Relaxed point defects in Lu2TiO5 (Ama2)

Each is one defect in a periodic cell, named by the atoms that it adds and removes. Nearby atoms may have rearranged, and its site needn't be the most stable one. Unless it was free, the lattice is the bulk crystal's, which may come from another functional.

One interstitial Ti atom (Lu20O50Ti11, charge +3, atomic moments summing to 0.9 μB), loosely relaxed in r2SCAN:
81
Lattice="10.3034 0 0 0 -10.738 0 0 -5.369 -10.0594" pbc="T T T"
O 6.177 -13.068 -10.057
O 9.028 -15.609 -10.018
Lu 0.685 -14.613 -10.035
Lu 4.457 -14.639 -9.999
O 2.579 -13.199 -9.992
O 9.288 -13.031 -9.992
O 6.407 -15.641 -9.848
Ti 7.714 -14.325 -9.716
Ti 7.712 -8.96 -8.399
O 6.403 -10.275 -8.278
O 9.027 -10.241 -8.088
Lu 4.456 -9.273 -8.111
Lu 0.683 -9.248 -8.074
O 2.579 -7.828 -8.115
O 6.18 -7.701 -8.05
O 9.285 -7.665 -8.115
O 0.924 -13.891 -8.043
O 4.191 -13.904 -8.018
Ti 2.552 -12.618 -7.97
Lu 5.821 -12.314 -8.042
Lu 9.589 -12.284 -7.992
O 1.246 -11.305 -8.041
O 3.875 -11.313 -7.982
O 7.722 -13.751 -7.929
Ti 2.635 -7.339 -6.27
O 0.991 -8.55 -6.066
O 4.183 -8.567 -6.094
Lu 9.567 -6.903 -6.135
O 3.862 -5.944 -6.11
O 9.006 -4.834 -6.059
Lu 0.64 -3.789 -6.051
O 2.511 -13.161 -6
O 6.06 -12.969 -6.027
Lu 5.86 -6.915 -6.049
O 1.264 -5.892 -6.038
Lu 4.388 -3.871 -6.023
O 9.372 -12.946 -5.936
O 6.367 -4.84 -5.937
Ti 7.671 -3.551 -5.937
O 7.784 -8.033 -5.686
Ti 2.581 -12.629 -4.034
Lu 5.747 -12.296 -4.025
Lu 9.27 -12.007 -4.026
O 1.057 -11.538 -4.023
O 3.744 -11.254 -4.028
O 6.339 -10.235 -4.029
O 9.096 -9.894 -4.022
Lu 0.827 -9.278 -4.025
Lu 4.366 -9.175 -4.025
Ti 7.532 -8.835 -4.015
O 2.577 -7.663 -4.02
O 5.84 -7.612 -4.023
O 10.175 -7.057 -4.025
Ti 1.444 -6.024 -4.024
O 1.372 -4.034 -4.026
O 4.188 -3.126 -4.026
O 7.647 -2.928 -4.025
O 7.785 -8.037 -2.34
O 6.368 -4.838 -2.124
Ti 7.672 -3.551 -2.128
O 9.372 -2.205 -2.114
O 4.183 -8.565 -1.957
O 0.991 -8.548 -1.985
Lu 5.866 -6.912 -2
O 1.266 -5.89 -2.012
O 9.006 -4.833 -1.999
Lu 4.391 -3.869 -2.029
Lu 0.638 -3.787 -2.001
O 2.512 -2.424 -2.049
O 6.061 -2.23 -2.022
Lu 9.567 -6.901 -1.915
O 3.866 -5.943 -1.935
Ti 2.636 -7.335 -1.783
O 7.723 -3.017 -0.12
Ti 2.553 -1.878 -0.097
Lu 9.588 -1.548 -0.056
O 3.876 -0.574 -0.066
O 0.923 -3.154 -0.007
O 4.192 -3.164 -0.033
Lu 5.824 -1.574 -0.007
O 1.245 -0.566 -0.016

O in place of one Lu atom (Lu19O51Ti10, charge +1), loosely relaxed in r2SCAN:
80
Lattice="10.3034 0 0 0 -10.738 0 0 -5.369 -10.0594" pbc="T T T"
O 2.756 -13.031 -9.997
O 3.799 -5.939 -10.024
O 8.897 -15.532 -9.936
Ti 2.768 -7.423 -9.94
O 0.54 -15.062 -9.461
O 0.993 -5.56 -9.19
O 0.641 -14.26 -8.337
O 1.235 -11.383 -8.173
O 4.349 -13.868 -8.106
Ti 2.701 -12.534 -8.12
Lu 9.545 -12.271 -8.109
O 6.466 -10.208 -8.06
Lu 0.719 -9.241 -8.092
O 2.64 -7.907 -8.11
O 6.127 -7.592 -8.086
O 9.366 -7.631 -8.078
O 7.7 -13.665 -8.029
Lu 5.92 -12.282 -8.047
O 9.067 -10.21 -8.013
Lu 4.538 -9.21 -8.015
O 3.941 -11.244 -7.902
Ti 7.758 -8.867 -7.922
O 2.438 -13.385 -6.436
O 9.459 -13.018 -6.097
O 0.942 -8.567 -6.089
O 7.739 -8.323 -6.079
Lu 5.88 -6.884 -6.053
O 3.896 -5.929 -6.11
O 9.013 -4.869 -6.062
Lu 4.389 -3.848 -6.1
O 6.069 -12.969 -6.042
O 4.287 -8.517 -6.049
Lu 9.609 -6.937 -6.046
O 6.393 -4.81 -6.019
Lu 0.71 -3.913 -6.002
Ti 7.716 -3.526 -6.046
Ti 2.596 -7.265 -5.926
O 1.26 -5.956 -5.925
O 2.608 -7.83 -4.153
Lu 9.606 -12.253 -4.085
Lu 5.862 -12.243 -4.064
O 4.104 -3.098 -4.097
O 7.752 -2.896 -4.062
O 1.267 -11.268 -3.95
O 6.431 -10.194 -4.023
O 9.062 -10.189 -4.034
Lu 0.743 -9.179 -4.002
Lu 4.458 -9.183 -4.015
O 6.113 -7.588 -4.05
O 9.385 -7.593 -4.019
O 1.021 -3.144 -4.027
O 3.889 -11.254 -3.944
Ti 7.747 -8.877 -3.928
Ti 2.582 -12.554 -3.761
O 7.719 -8.324 -2.054
Lu 5.835 -6.875 -2.061
O 3.893 -5.895 -2.125
O 6.438 -4.812 -2.062
O 9.073 -4.8 -2.106
Lu 4.464 -3.874 -2.121
Ti 7.755 -3.491 -2.066
O 6.041 -2.237 -2.067
O 4.191 -8.491 -2.015
O 1.044 -8.374 -2.045
Lu 9.682 -6.91 -1.98
Lu 0.699 -3.786 -1.998
O 2.615 -2.388 -1.959
O 9.412 -2.166 -2.049
Ti 2.529 -7.225 -1.753
O 1.283 -5.811 -1.69
O 6.447 -10.222 -0.093
O 7.747 -2.858 -0.117
Lu 5.919 -1.538 -0.053
Lu 4.427 -9.226 -0.034
Ti 7.686 -8.702 -0.023
O 6.061 -7.596 -0.037
O 9.058 -7.413 -0.028
O 4.241 -3.209 -0.038
O 0.943 -2.868 -0.012
Lu 9.487 -1.496 -0.009

O in place of one Lu atom (Lu19O51Ti10, charge -1), loosely relaxed in r2SCAN:
80
Lattice="10.3034 0 0 0 -10.738 0 0 -5.369 -10.0594" pbc="T T T"
Lu 4.284 -14.559 -10.054
O 4.177 -8.519 -10.05
O 0.935 -8.289 -10.043
Lu 9.555 -6.762 -10.039
O 2.78 -12.8 -9.935
Ti 2.66 -7.311 -9.892
O 1.511 -15.11 -9.478
O 1.236 -5.765 -9.327
O 1.179 -14.29 -8.236
Lu 9.55 -12.32 -8.161
Lu 5.895 -12.303 -8.068
O 6.447 -10.216 -8.113
Lu 0.692 -9.259 -8.072
O 6.102 -7.595 -8.085
O 9.366 -7.633 -8.075
O 4.239 -13.878 -8.025
O 7.691 -13.718 -8
Ti 2.666 -12.569 -7.978
O 1.215 -11.4 -8.036
O 9.043 -10.245 -8.036
Lu 4.509 -9.225 -8.023
Ti 7.745 -8.866 -7.992
O 2.614 -7.928 -8.041
O 3.922 -11.26 -7.808
O 2.518 -13.228 -6.078
O 9.453 -13.027 -6.118
O 0.867 -8.585 -6.074
O 7.722 -8.32 -6.11
O 3.89 -5.936 -6.104
O 9.036 -4.87 -6.067
Lu 0.728 -3.916 -6.055
Ti 7.729 -3.525 -6.067
O 6.085 -12.982 -6.039
O 4.315 -8.534 -6.047
Ti 2.584 -7.283 -5.985
Lu 9.582 -6.953 -6.036
Lu 5.878 -6.918 -6.046
O 6.413 -4.839 -5.997
Lu 4.435 -3.865 -6.037
O 1.247 -5.972 -5.941
O 2.584 -7.889 -4.235
Lu 9.593 -12.274 -4.084
Ti 2.565 -12.596 -3.969
Lu 5.864 -12.257 -4.048
O 1.26 -11.276 -3.992
O 3.875 -11.274 -4.036
O 6.404 -10.195 -4.01
O 9.042 -10.199 -4.016
Lu 0.725 -9.174 -3.98
Lu 4.422 -9.189 -4.001
O 6.085 -7.59 -4.025
O 9.348 -7.588 -3.996
O 0.932 -3.179 -4.046
O 4.207 -3.128 -4.049
O 7.746 -2.883 -4.045
Ti 7.723 -8.883 -3.898
O 3.859 -5.849 -2.153
O 7.666 -8.363 -2.06
O 9.046 -4.774 -2.102
O 4.101 -8.463 -2.005
O 1.048 -8.302 -2.047
Lu 5.796 -6.868 -2.013
O 6.413 -4.79 -1.971
Lu 4.426 -3.814 -2.044
Lu 0.694 -3.736 -1.991
Ti 7.74 -3.471 -1.998
O 2.574 -2.399 -2.038
O 6.048 -2.197 -2.032
O 9.406 -2.132 -2.017
Lu 9.643 -6.893 -1.937
Ti 2.504 -7.135 -1.666
O 1.223 -5.76 -1.618
O 8.873 -10.164 -0.052
O 7.75 -2.842 -0.065
O 6.237 -10.146 -0.006
Ti 7.684 -8.868 -0.038
O 5.953 -7.573 -0.022
O 8.906 -7.331 -0.034
Lu 5.879 -1.478 -0.028
O 3.809 -0.564 -0.027

O in place of one Lu atom (Lu19O51Ti10, charge -3), loosely relaxed in r2SCAN:
80
Lattice="10.3034 0 0 0 -10.738 0 0 -5.369 -10.0594" pbc="T T T"
Lu 4.255 -14.606 -10.004
O 2.764 -12.778 -9.989
O 0.917 -8.588 -10.039
O 3.896 -5.979 -9.981
O 0.498 -14.159 -8.259
Ti 7.762 -8.875 -8.226
O 1.944 -14.454 -8.069
Ti 2.648 -12.556 -8.099
Lu 9.535 -12.354 -8.13
Lu 5.916 -12.288 -8.058
O 6.448 -10.196 -8.131
O 9.046 -10.229 -8.066
Lu 4.486 -9.197 -8.054
O 6.16 -7.575 -8.059
O 9.372 -7.59 -8.061
O 4.326 -13.836 -8.002
O 1.218 -11.385 -7.994
Lu 0.708 -9.264 -8.034
O 2.568 -7.894 -8.017
O 7.691 -13.716 -7.93
O 3.942 -11.254 -7.872
O 4.304 -8.518 -6.056
O 3.882 -5.914 -6.074
Lu 0.76 -3.859 -6.115
Ti 7.743 -3.508 -6.09
O 9.384 -12.956 -6.043
O 6.091 -12.947 -6.002
O 0.854 -8.555 -6.035
O 7.731 -8.26 -5.957
Ti 2.577 -7.271 -6.031
Lu 5.869 -6.906 -6.033
Lu 9.589 -6.927 -6.014
O 1.255 -5.944 -5.964
O 6.406 -4.827 -5.987
O 9.051 -4.839 -6.014
Lu 4.437 -3.835 -6.019
O 2.578 -13.123 -5.924
O 2.581 -7.878 -4.202
Ti 2.57 -12.602 -4.051
O 6.401 -10.188 -4.08
O 9.04 -10.196 -4.056
Ti 7.724 -8.869 -4.081
O 0.915 -3.154 -4.051
Lu 5.855 -12.252 -4.011
Lu 9.607 -12.27 -4.034
O 1.261 -11.267 -3.987
O 3.885 -11.261 -3.974
Lu 0.733 -9.171 -3.969
Lu 4.407 -9.172 -4.013
O 6.034 -7.582 -4.014
O 9.384 -7.585 -3.977
O 4.245 -3.123 -4.013
O 7.74 -2.912 -3.991
O 3.867 -5.88 -2.162
O 7.662 -8.354 -2.092
O 9.045 -4.843 -2.146
Ti 7.751 -3.52 -2.106
O 4.103 -8.513 -1.983
O 1.04 -8.382 -2.006
Lu 5.79 -6.892 -2.005
O 6.424 -4.832 -2.025
Lu 0.7 -3.807 -2.014
Lu 4.442 -3.838 -2.011
O 2.575 -2.487 -2.002
O 6.116 -2.21 -2.007
O 9.372 -2.206 -1.995
Lu 9.645 -6.947 -1.933
Ti 2.512 -7.207 -1.769
O 1.238 -5.836 -1.792
O 8.774 -10.257 -0.153
Ti 7.661 -8.889 -0.213
O 6.204 -10.133 -0.057
O 1.304 -0.617 -0.105
O 5.959 -7.581 -0.014
O 8.854 -7.339 -0.024
O 4.295 -3.189 -0.001
O 7.766 -2.976 -0.005
Ti 2.52 -1.87 -0.016
Lu 5.872 -1.494 -0.011
Lu 9.663 -1.408 -0.002

O in place of one Lu atom (Lu19O51Ti10, charge -5), loosely relaxed in r2SCAN:
80
Lattice="10.3034 0 0 0 -10.738 0 0 -5.369 -10.0594" pbc="T T T"
Lu 4.414 -14.53 -9.99
O 9.067 -13.246 -10.046
O 2.775 -12.899 -9.998
Lu 9.665 -6.659 -10.011
Ti 7.99 -14.837 -9.515
O 6.205 -15.454 -9.16
O 9.168 -5.02 -8.575
Lu 9.677 -12.412 -8.152
O 1.277 -11.232 -8.177
Ti 2.562 -12.585 -8.094
Lu 5.869 -12.283 -8.053
O 9.071 -10.285 -8.095
O 6.465 -10.217 -8.059
Lu 0.736 -9.196 -8.125
Lu 4.507 -9.19 -8.118
Ti 7.802 -8.911 -8.082
O 2.623 -7.798 -8.083
O 9.401 -7.69 -8.106
O 6.196 -7.599 -8.125
O 1.097 -13.776 -7.984
O 4.14 -13.844 -7.976
O 3.922 -11.221 -7.884
O 7.735 -13.557 -7.771
O 0.908 -8.48 -6.133
O 4.324 -8.469 -6.136
O 7.774 -8.214 -6.078
Ti 2.616 -7.231 -6.129
Lu 5.896 -6.842 -6.132
Lu 9.619 -6.81 -6.128
O 1.299 -5.871 -6.123
O 3.925 -5.859 -6.142
O 6.023 -12.904 -5.973
O 9.505 -12.886 -6.025
Lu 0.756 -3.791 -6.035
Lu 4.479 -3.786 -5.99
O 2.62 -13.144 -5.888
O 6.457 -4.775 -5.915
Ti 7.774 -3.428 -5.914
O 9.083 -4.749 -5.732
O 2.62 -7.834 -4.298
O 6.434 -10.13 -4.084
O 9.087 -10.135 -4.076
Lu 0.775 -9.116 -4.081
Lu 4.439 -9.12 -4.084
Ti 7.761 -8.78 -4.073
O 5.993 -7.52 -4.128
O 9.513 -7.505 -4.085
Ti 2.614 -12.574 -4.021
Lu 5.903 -12.203 -3.974
Lu 9.632 -12.218 -3.991
O 1.303 -11.231 -4.02
O 3.919 -11.225 -3.988
O 0.958 -3.129 -3.993
O 4.285 -3.099 -3.979
O 7.774 -2.78 -4.04
O 7.716 -8.117 -2.349
O 1.096 -8.403 -2.098
O 3.885 -5.873 -2.139
O 4.174 -8.515 -2.026
Lu 5.867 -6.913 -2.024
O 9.062 -4.899 -1.967
O 6.459 -4.836 -2.002
Lu 0.71 -3.835 -1.981
Lu 4.509 -3.831 -1.991
O 2.612 -2.445 -2.031
O 9.419 -2.259 -1.984
O 6.172 -2.232 -1.991
Lu 9.629 -7.063 -1.904
Ti 7.801 -3.512 -1.873
Ti 2.55 -7.215 -1.745
O 1.246 -5.878 -1.716
O 7.983 -10.855 -0.739
O 4.056 -0.542 -0.243
Ti 2.62 -1.766 -0.117
O 1.366 -0.525 -0.13
O 5.894 -7.531 -0.012
O 0.981 -3.111 -0.026
O 4.298 -3.142 -0.03
O 7.798 -3.056 -0.004
Lu 6.115 -1.319 -0.014

O in place of one Lu atom (Lu19O51Ti10, charge -2, atomic moments summing to 0.8 μB), loosely relaxed in r2SCAN:
80
Lattice="10.3034 0 0 0 -10.738 0 0 -5.369 -10.0594" pbc="T T T"
Ti 2.725 -7.452 -10.057
O 6.23 -15.531 -10.045
O 8.854 -15.55 -10.012
O 1.712 -15.312 -10.039
Lu 4.229 -14.644 -10.037
Ti 7.671 -14.236 -9.999
O 5.93 -12.978 -10.036
O 2.774 -12.804 -10.017
O 8.882 -12.682 -10.042
O 4.26 -8.645 -10.041
O 0.897 -8.336 -10.043
Lu 5.919 -6.887 -10.042
Lu 9.535 -6.783 -10.046
O 3.89 -6.059 -10.036
O 1.261 -11.185 -8.204
Ti 2.519 -12.567 -8.144
Lu 9.635 -12.304 -8.123
O 6.445 -10.223 -8.053
Lu 0.683 -9.15 -8.056
O 2.61 -7.907 -8.054
O 4.132 -13.912 -8.019
O 1.011 -13.734 -7.985
O 7.674 -13.735 -7.975
Lu 5.817 -12.295 -8.041
O 9.054 -10.188 -7.954
Lu 4.47 -9.257 -7.986
Ti 7.744 -8.877 -7.961
O 6.091 -7.603 -8.038
O 9.353 -7.537 -8.043
O 3.902 -11.28 -7.79
O 9.353 -12.944 -6.056
O 7.731 -8.291 -6.059
O 3.892 -5.921 -6.059
Lu 0.714 -3.821 -6.052
Ti 7.721 -3.494 -6.066
O 6.069 -12.979 -6.014
O 0.866 -8.509 -6.035
O 4.283 -8.513 -6.019
Ti 2.579 -7.254 -5.986
Lu 5.873 -6.914 -6.017
Lu 9.577 -6.894 -5.999
O 1.263 -5.906 -6.046
O 6.413 -4.835 -5.99
O 9.045 -4.814 -6.019
Lu 4.433 -3.85 -6.021
O 2.581 -13.16 -5.917
O 2.578 -7.838 -4.184
Ti 2.576 -12.604 -4.104
Lu 5.864 -12.271 -4.006
Lu 9.584 -12.253 -4.036
O 1.264 -11.26 -4.02
O 3.887 -11.276 -3.991
O 6.409 -10.201 -3.997
O 9.045 -10.181 -3.968
Lu 0.717 -9.167 -3.981
Lu 4.422 -9.198 -3.996
O 6.078 -7.604 -3.999
O 9.342 -7.566 -3.968
O 0.915 -3.137 -4.007
O 4.233 -3.136 -4.014
O 7.73 -2.899 -3.987
Ti 7.72 -8.868 -3.879
O 3.889 -5.904 -2.214
O 9.054 -4.807 -2.078
O 4.115 -8.525 -1.994
O 7.673 -8.362 -2.032
O 1.025 -8.343 -2.045
Lu 5.812 -6.919 -1.969
O 6.44 -4.847 -1.964
Lu 4.461 -3.879 -2.04
Lu 0.689 -3.77 -1.979
Ti 7.743 -3.502 -2.002
O 6.066 -2.233 -1.996
O 9.378 -2.159 -1.999
Lu 9.637 -6.926 -1.897
O 2.613 -2.518 -1.934
Ti 2.516 -7.183 -1.787
O 1.252 -5.801 -1.747
O 7.768 -2.889 -0.018
O 1.351 -0.492 -0.01

O in place of one Lu atom (Lu19O51Ti10, charge -4, atomic moments summing to 0.9 μB), loosely relaxed in r2SCAN:
80
Lattice="10.3034 0 0 0 -10.738 0 0 -5.369 -10.0594" pbc="T T T"
O 4.341 -8.475 -10.057
Lu 4.322 -14.558 -10.034
O 8.991 -13.075 -10.029
O 6.037 -13.034 -10.046
O 7.819 -8.425 -9.968
Lu 6.079 -6.711 -10.025
Lu 9.699 -6.68 -10.024
Ti 7.715 -14.527 -9.614
O 6.105 -15.445 -9.193
O 8.922 -4.953 -8.818
Ti 2.523 -12.515 -8.453
O 1.211 -11.179 -8.498
Lu 5.803 -12.256 -8.055
Lu 9.664 -12.347 -8.134
Lu 0.752 -9.16 -8.093
Lu 4.509 -9.152 -8.087
O 2.634 -7.753 -8.052
O 6.182 -7.571 -8.061
O 9.448 -7.619 -8.067
O 4.053 -13.783 -8.025
O 1.11 -13.693 -7.988
O 3.869 -11.175 -8.046
O 6.462 -10.2 -8.004
Ti 7.808 -8.895 -7.953
O 9.089 -10.228 -7.899
O 7.701 -13.563 -7.83
O 0.998 -8.493 -6.065
O 4.281 -8.46 -6.078
O 7.79 -8.222 -6.059
Ti 2.63 -7.208 -6.116
Lu 5.905 -6.823 -6.071
Lu 9.653 -6.837 -6.059
O 1.317 -5.865 -6.09
O 3.93 -5.853 -6.114
O 5.999 -12.884 -6.015
O 9.496 -12.895 -6.042
Lu 0.785 -3.752 -6.032
Lu 4.444 -3.748 -6.01
O 6.444 -4.762 -5.913
O 9.09 -4.772 -5.905
Ti 7.77 -3.445 -5.936
O 2.621 -13.244 -5.725
O 6.463 -10.174 -4.072
O 9.1 -10.169 -4.059
Lu 4.496 -9.186 -4.066
O 2.648 -7.791 -4.114
O 6.069 -7.552 -4.09
O 9.483 -7.545 -4.05
O 7.776 -2.815 -4.114
Ti 2.625 -12.613 -3.964
Lu 5.925 -12.26 -3.967
Lu 9.622 -12.263 -3.986
O 1.306 -11.269 -3.976
O 3.938 -11.26 -3.969
Lu 0.77 -9.183 -4.03
Ti 7.782 -8.817 -4.018
O 0.878 -3.15 -3.959
O 4.367 -3.137 -3.943
O 7.745 -8.231 -2.262
O 3.964 -5.9 -2.18
O 1.065 -8.459 -2.065
Ti 2.576 -7.241 -2.129
O 1.303 -5.9 -2.056
O 4.271 -8.55 -2.049
Lu 5.913 -6.953 -2.001
Lu 0.717 -3.862 -1.969
Lu 4.548 -3.857 -1.961
O 2.623 -2.501 -2.007
O 9.383 -2.267 -1.951
O 6.253 -2.241 -1.954
Lu 9.663 -7.072 -1.9
O 6.49 -4.87 -1.875
O 9.095 -4.92 -1.848
Ti 7.817 -3.545 -1.718
O 7.995 -10.803 -0.656
O 4.035 -0.554 -0.286
O 2.77 -7.523 -0.15
Ti 2.618 -1.778 -0.113
O 1.377 -0.517 -0.084
O 0.984 -3.098 -0.008

O in place of one Ti atom (Lu20O51Ti9, charge -2), loosely relaxed in r2SCAN:
80
Lattice="10.3034 0 0 0 -10.738 0 0 -5.369 -10.0594" pbc="T T T"
O 0.658 -8.632 -10.055
O 4.487 -8.625 -10.054
O 6.37 -15.566 -10.035
O 9.084 -15.568 -10.035
Ti 7.727 -14.284 -9.981
O 2.579 -6.615 -9.972
O 0.927 -13.856 -8.061
O 4.224 -13.855 -8.059
O 7.727 -13.68 -8.121
Lu 5.871 -12.244 -8.056
Lu 9.583 -12.245 -8.056
Ti 2.575 -12.595 -7.982
O 1.263 -11.277 -8.015
O 3.887 -11.276 -8.017
O 6.422 -10.19 -7.953
O 9.031 -10.191 -7.952
Lu 0.73 -9.186 -8.046
Lu 4.42 -9.184 -8.049
O 6.129 -7.563 -8.022
O 9.326 -7.564 -8.022
Ti 7.727 -8.861 -7.886
O 2.574 -8.047 -7.7
O 2.575 -13.233 -6.083
O 6.126 -12.97 -6.081
O 9.328 -12.97 -6.081
Lu 0.697 -3.888 -6.074
Lu 4.452 -3.887 -6.072
O 0.806 -8.534 -5.956
O 4.344 -8.534 -5.957
O 7.727 -8.333 -6.014
Ti 2.574 -7.319 -6.011
Lu 5.864 -6.926 -6.002
Lu 9.589 -6.926 -6.001
O 1.259 -5.944 -6.035
O 3.89 -5.944 -6.035
O 6.42 -4.845 -6.026
O 9.033 -4.845 -6.028
Ti 7.727 -3.509 -5.941
Lu 5.862 -12.291 -4.059
Lu 9.592 -12.291 -4.06
O 1.26 -11.308 -4.052
O 3.89 -11.307 -4.05
O 0.825 -3.163 -4.11
O 4.325 -3.163 -4.108
O 7.727 -2.951 -4.085
Ti 2.575 -12.679 -4.036
O 6.42 -10.211 -3.953
O 9.033 -10.211 -3.952
Lu 0.702 -9.249 -3.99
Lu 4.447 -9.249 -3.991
O 2.575 -7.881 -3.987
O 6.136 -7.591 -3.984
O 9.318 -7.591 -3.984
Ti 7.727 -8.88 -3.878
O 2.573 -2.634 -2.336
O 0.913 -8.474 -2.012
O 4.238 -8.472 -2.012
O 7.727 -8.321 -1.982
Ti 2.575 -7.224 -2.034
Lu 5.864 -6.857 -2.009
Lu 9.59 -6.858 -2.009
O 1.266 -5.896 -2.049
O 3.884 -5.894 -2.046
O 6.42 -4.804 -2.028
O 9.03 -4.806 -2.03
Lu 0.737 -3.801 -2.011
Lu 4.41 -3.797 -2.007
O 6.115 -2.186 -2.046
O 9.34 -2.187 -2.046
Ti 7.727 -3.475 -1.915
Lu 0.711 -9.124 -0.009
Lu 4.44 -9.12 -0.008
O 2.575 -7.786 -0.027
O 6.083 -7.559 -0.008
O 9.37 -7.561 -0.009
O 7.728 -2.904 -0.044
Lu 5.818 -1.592 -0.001
Lu 9.636 -1.593 -0.001
O 1.374 -0.431 -0.044
O 3.778 -0.427 -0.046

O in place of one Ti atom (Lu20O51Ti9, charge -4), loosely relaxed in r2SCAN:
80
Lattice="10.3034 0 0 0 -10.738 0 0 -5.369 -10.0594" pbc="T T T"
O 0.605 -8.7 -10.055
O 4.538 -8.734 -10.051
O 6.47 -15.525 -10.032
O 9.029 -15.524 -10.024
Ti 7.747 -14.228 -10.001
O 7.757 -8.419 -10.02
Lu 5.699 -6.889 -10.046
Lu 9.67 -6.913 -10.046
O 1.15 -5.867 -9.303
O 0.958 -13.833 -8.057
O 4.232 -13.848 -8.064
O 7.749 -13.617 -8.066
Lu 5.868 -12.235 -8.063
Lu 9.631 -12.235 -8.065
Lu 0.74 -9.161 -8.053
Ti 2.586 -12.611 -8.045
O 1.298 -11.251 -8.026
O 3.893 -11.271 -8.023
Lu 4.435 -9.186 -8.043
O 6.139 -7.561 -8.017
O 9.306 -7.576 -7.996
O 6.432 -10.191 -7.894
O 9.047 -10.193 -7.909
Ti 7.741 -8.857 -7.915
O 2.597 -8.045 -7.697
O 2.593 -13.255 -6.063
O 6.086 -12.958 -6.088
O 9.399 -12.955 -6.088
O 6.438 -4.836 -6.073
O 9.048 -4.834 -6.066
Lu 0.719 -3.88 -6.082
Lu 4.464 -3.877 -6.081
O 7.735 -8.314 -5.98
Ti 2.592 -7.326 -5.997
Lu 5.876 -6.917 -6.003
Lu 9.609 -6.913 -5.999
O 1.277 -5.942 -5.982
O 3.905 -5.941 -5.995
Ti 7.743 -3.475 -6.019
O 0.823 -8.531 -5.947
O 4.358 -8.532 -5.943
O 7.738 -2.904 -4.189
O 1.274 -11.321 -4.063
O 3.91 -11.32 -4.05
O 0.822 -3.171 -4.102
O 4.358 -3.173 -4.103
Ti 2.593 -12.695 -4.034
Lu 5.894 -12.315 -4.045
Lu 9.592 -12.312 -4.049
O 6.443 -10.218 -3.954
O 9.046 -10.215 -3.966
Lu 0.723 -9.261 -3.977
Lu 4.464 -9.26 -3.977
O 2.594 -7.912 -3.998
O 6.131 -7.597 -3.985
O 9.354 -7.594 -3.985
Ti 7.744 -8.87 -3.918
O 2.594 -2.68 -2.342
O 6.431 -4.829 -2.059
O 0.947 -8.468 -2.01
O 4.243 -8.481 -2.003
O 7.75 -8.293 -2.009
Ti 2.586 -7.248 -1.982
Lu 5.87 -6.869 -2.004
Lu 9.627 -6.874 -1.998
O 1.294 -5.89 -2.047
O 3.896 -5.908 -2.046
O 9.042 -4.838 -2.014
Lu 0.732 -3.802 -1.998
Lu 4.436 -3.821 -2.001
O 6.17 -2.206 -2.016
O 9.262 -2.224 -2.04
Ti 7.739 -3.5 -1.779
O 1.138 -0.498 -0.765
Lu 0.731 -9.251 -0.001
Lu 4.461 -9.226 -0.003
O 2.583 -7.758 -0.014
O 9.414 -7.551 -0.004
O 6.14 -7.509 -0.007
O 3.99 -0.426 -0.007

O in place of one Ti atom (Lu20O51Ti9, charge -1, atomic moments summing to 0.9 μB), loosely relaxed in r2SCAN:
80
Lattice="10.3034 0 0 0 -10.738 0 0 -5.369 -10.0594" pbc="T T T"
O 0.661 -8.585 -10.055
O 4.489 -8.585 -10.054
Lu 5.911 -7.008 -10.056
Lu 9.542 -7.008 -10.056
O 6.346 -15.589 -10.032
O 9.106 -15.589 -10.033
Ti 7.726 -14.303 -9.978
O 2.576 -6.619 -10.031
O 0.915 -13.868 -8.055
O 4.234 -13.868 -8.055
O 7.726 -13.701 -8.132
Lu 0.73 -9.185 -8.055
Lu 4.421 -9.185 -8.055
Ti 2.575 -12.59 -7.979
Lu 5.874 -12.251 -8.038
Lu 9.579 -12.252 -8.038
O 1.26 -11.281 -8.022
O 3.889 -11.281 -8.022
O 6.148 -7.58 -8.007
O 9.306 -7.58 -8.007
O 6.415 -10.2 -7.928
O 9.038 -10.2 -7.931
Ti 7.727 -8.885 -7.831
O 2.575 -7.962 -7.789
O 2.575 -13.228 -6.087
O 6.131 -12.976 -6.069
O 9.322 -12.976 -6.069
O 1.261 -5.932 -6.058
O 3.89 -5.932 -6.061
Lu 0.699 -3.878 -6.06
Lu 4.451 -3.878 -6.06
O 0.847 -8.523 -5.976
O 4.304 -8.523 -5.976
O 7.727 -8.351 -5.987
Ti 2.575 -7.297 -6.048
Lu 5.86 -6.918 -6
Lu 9.594 -6.918 -6
O 6.418 -4.845 -6.005
O 9.035 -4.845 -6.006
Ti 7.727 -3.522 -5.93
Lu 5.854 -12.278 -4.059
Lu 9.601 -12.279 -4.059
O 0.858 -3.152 -4.091
O 4.293 -3.151 -4.09
O 7.727 -2.956 -4.063
Ti 2.575 -12.659 -4.018
O 1.262 -11.291 -4.039
O 3.889 -11.291 -4.038
O 6.418 -10.206 -3.957
O 9.035 -10.206 -3.957
Lu 0.704 -9.238 -3.997
Lu 4.446 -9.238 -3.998
O 2.575 -7.852 -3.989
O 6.12 -7.596 -3.988
O 9.333 -7.596 -3.989
Ti 7.727 -8.888 -3.877
O 2.575 -2.566 -2.28
Ti 2.575 -7.211 -2.064
O 6.417 -4.808 -2.061
O 9.036 -4.809 -2.06
O 6.101 -2.187 -2.056
O 9.352 -2.187 -2.056
O 0.917 -8.485 -2.01
O 4.234 -8.485 -2.01
O 7.726 -8.32 -1.975
Lu 5.867 -6.859 -2.019
Lu 9.586 -6.86 -2.019
O 1.264 -5.895 -2.049
O 3.886 -5.895 -2.049
Lu 0.736 -3.793 -2.005
Lu 4.413 -3.792 -2.003
Ti 7.727 -3.494 -1.991
O 7.727 -2.928 -0.075
Lu 0.695 -9.086 -0.005
Lu 4.454 -9.085 -0.005
O 2.574 -7.794 -0.01
O 6.069 -7.58 -0.005
O 9.384 -7.581 -0.005
O 1.447 -0.488 -0.018
O 3.704 -0.487 -0.02
